Relaxed structures: MgTiO3

Biaxial strain was applied to MgTiO3 in the (0001) plane. Positive strain is tensile. The atoms and the rest of the lattice relaxed, so that the only stress is the imposed one.

MgTiO3 (R3c), relaxed in r2SCAN+rVV10:
{"group": "R3c", "cell": {"a": 5.059, "c": 13.692}, "sites": [["Mg", "6a", 0, 0, 0.4994], ["O", "18b", 0.0137, 0.3758, 0.0589], ["Ti", "6a", 0, 0, 0.2854]]}

MgTiO3 (R3c), -2% biaxial strain in the (0001) plane, relaxed in HSE06:
{"group": "R3c", "cell": {"a": 4.959, "c": 13.893}, "sites": [["Mg", "6a", 0, 0, 0.0018], ["O", "18b", 0.0415, 0.3468, 0.2743], ["Ti", "6a", 0, 0, 0.2138]]}

MgTiO3 (R3c), -2% biaxial strain in the (0001) plane, relaxed in PBEsol:
{"group": "R3c", "cell": {"a": 4.968, "c": 13.904}, "sites": [["Mg", "6a", 0, 0, 0.4983], ["O", "18b", 0.0141, 0.3752, 0.059], ["Ti", "6a", 0, 0, 0.2864]]}

MgTiO3 (R3c), -2% biaxial strain in the (0001) plane, relaxed in r2SCAN:
{"group": "R3c", "cell": {"a": 4.968, "c": 13.938}, "sites": [["Mg", "6a", 0, 0, 0.4976], ["O", "18b", 0.0142, 0.3732, 0.0593], ["Ti", "6a", 0, 0, 0.2861]]}

MgTiO3 (R3c), -2% biaxial strain in the (0001) plane, relaxed in r2SCAN+rVV10:
{"group": "R3c", "cell": {"a": 4.958, "c": 13.895}, "sites": [["Mg", "6a", 0, 0, 0.4977], ["O", "18b", 0.0146, 0.373, 0.0592], ["Ti", "6a", 0, 0, 0.2863]]}

MgTiO3 (R3c), -1% biaxial strain in the (0001) plane, relaxed in HSE06:
{"group": "R3c", "cell": {"a": 5.009, "c": 13.794}, "sites": [["Mg", "6a", 0, 0, 0.001], ["O", "18b", 0.0429, 0.3463, 0.2744], ["Ti", "6a", 0, 0, 0.2142]]}

MgTiO3 (R3c), -1% biaxial strain in the (0001) plane, relaxed in PBEsol:
{"group": "R3c", "cell": {"a": 5.019, "c": 13.797}, "sites": [["Mg", "6a", 0, 0, 0.0008], ["O", "18b", 0.0433, 0.3469, 0.2745], ["Ti", "6a", 0, 0, 0.2141]]}

MgTiO3 (R3c), -1% biaxial strain in the (0001) plane, relaxed in r2SCAN:
{"group": "R3c", "cell": {"a": 5.018, "c": 13.837}, "sites": [["Mg", "6a", 0, 0, 0.4984], ["O", "18b", 0.0137, 0.3746, 0.0592], ["Ti", "6a", 0, 0, 0.2856]]}

MgTiO3 (R3c), -1% biaxial strain in the (0001) plane, relaxed in r2SCAN+rVV10:
{"group": "R3c", "cell": {"a": 5.008, "c": 13.792}, "sites": [["Mg", "6a", 0, 0, 0.4986], ["O", "18b", 0.0142, 0.3745, 0.0591], ["Ti", "6a", 0, 0, 0.2858]]}

MgTiO3 (R3c), +1% biaxial strain in the (0001) plane, relaxed in HSE06:
{"group": "R3c", "cell": {"a": 5.111, "c": 13.609}, "sites": [["Mg", "6a", 0, 0, 0.0005], ["O", "18b", 0.0118, 0.3788, 0.0588], ["Ti", "6a", 0, 0, 0.2848]]}

MgTiO3 (R3c), +1% biaxial strain in the (0001) plane, relaxed in PBEsol:
{"group": "R3c", "cell": {"a": 5.12, "c": 13.595}, "sites": [["Mg", "6a", 0, 0, 0.4991], ["O", "18b", 0.046, 0.3458, 0.2747], ["Ti", "6a", 0, 0, 0.2151]]}

MgTiO3 (R3c), +1% biaxial strain in the (0001) plane, relaxed in r2SCAN:
{"group": "R3c", "cell": {"a": 5.12, "c": 13.647}, "sites": [["Mg", "6a", 0, 0, 0.5], ["O", "18b", 0.0439, 0.3459, 0.2744], ["Ti", "6a", 0, 0, 0.2153]]}

MgTiO3 (R3c), +1% biaxial strain in the (0001) plane, relaxed in r2SCAN+rVV10:
{"group": "R3c", "cell": {"a": 5.11, "c": 13.596}, "sites": [["Mg", "6a", 0, 0, 0.0002], ["O", "18b", 0.0131, 0.3772, 0.0588], ["Ti", "6a", 0, 0, 0.2849]]}

MgTiO3 (R3c), +2% biaxial strain in the (0001) plane, relaxed in HSE06:
{"group": "R3c", "cell": {"a": 5.161, "c": 13.525}, "sites": [["Mg", "6a", 0, 0, 0.0012], ["O", "18b", 0.0111, 0.3801, 0.0587], ["Ti", "6a", 0, 0, 0.2843]]}

MgTiO3 (R3c), +2% biaxial strain in the (0001) plane, relaxed in PBEsol:
{"group": "R3c", "cell": {"a": 5.171, "c": 13.501}, "sites": [["Mg", "6a", 0, 0, 0.4983], ["O", "18b", 0.0472, 0.3452, 0.2748], ["Ti", "6a", 0, 0, 0.2155]]}

MgTiO3 (R3c), +2% biaxial strain in the (0001) plane, relaxed in r2SCAN:
{"group": "R3c", "cell": {"a": 5.17, "c": 13.558}, "sites": [["Mg", "6a", 0, 0, 0.0007], ["O", "18b", 0.0119, 0.3785, 0.0589], ["Ti", "6a", 0, 0, 0.2842]]}

MgTiO3 (R3c), +2% biaxial strain in the (0001) plane, relaxed in r2SCAN+rVV10:
{"group": "R3c", "cell": {"a": 5.16, "c": 13.505}, "sites": [["Mg", "6a", 0, 0, 0.001], ["O", "18b", 0.0125, 0.3784, 0.0587], ["Ti", "6a", 0, 0, 0.2844]]}

MgTiO3 (R3c), +2% biaxial strain in the (0001) plane, other dimensions held, relaxed in HSE06:
{"group": "R3c", "cell": {"a": 5.161, "c": 13.699}, "sites": [["Mg", "6a", 0, 0, 0.0004], ["O", "18b", 0.0103, 0.3797, 0.059], ["Ti", "6a", 0, 0, 0.2841]]}

MgTiO3 (R3c), +2% biaxial strain in the (0001) plane, other dimensions held, relaxed in PBEsol:
{"group": "R3c", "cell": {"a": 5.171, "c": 13.694}, "sites": [["Mg", "6a", 0, 0, 0.4993], ["O", "18b", 0.0469, 0.3444, 0.2745], ["Ti", "6a", 0, 0, 0.2157]]}

MgTiO3 (R3c), +2% biaxial strain in the (0001) plane, other dimensions held, relaxed in r2SCAN:
{"group": "R3c", "cell": {"a": 5.17, "c": 13.74}, "sites": [["Mg", "6a", 0, 0, 0.4999], ["O", "18b", 0.0112, 0.3782, 0.0592], ["Ti", "6a", 0, 0, 0.284]]}

MgTiO3 (R3c), +2% biaxial strain in the (0001) plane, other dimensions held, relaxed in r2SCAN+rVV10:
{"group": "R3c", "cell": {"a": 5.16, "c": 13.692}, "sites": [["Mg", "6a", 0, 0, 0.0002], ["O", "18b", 0.0117, 0.3781, 0.0591], ["Ti", "6a", 0, 0, 0.2842]]}
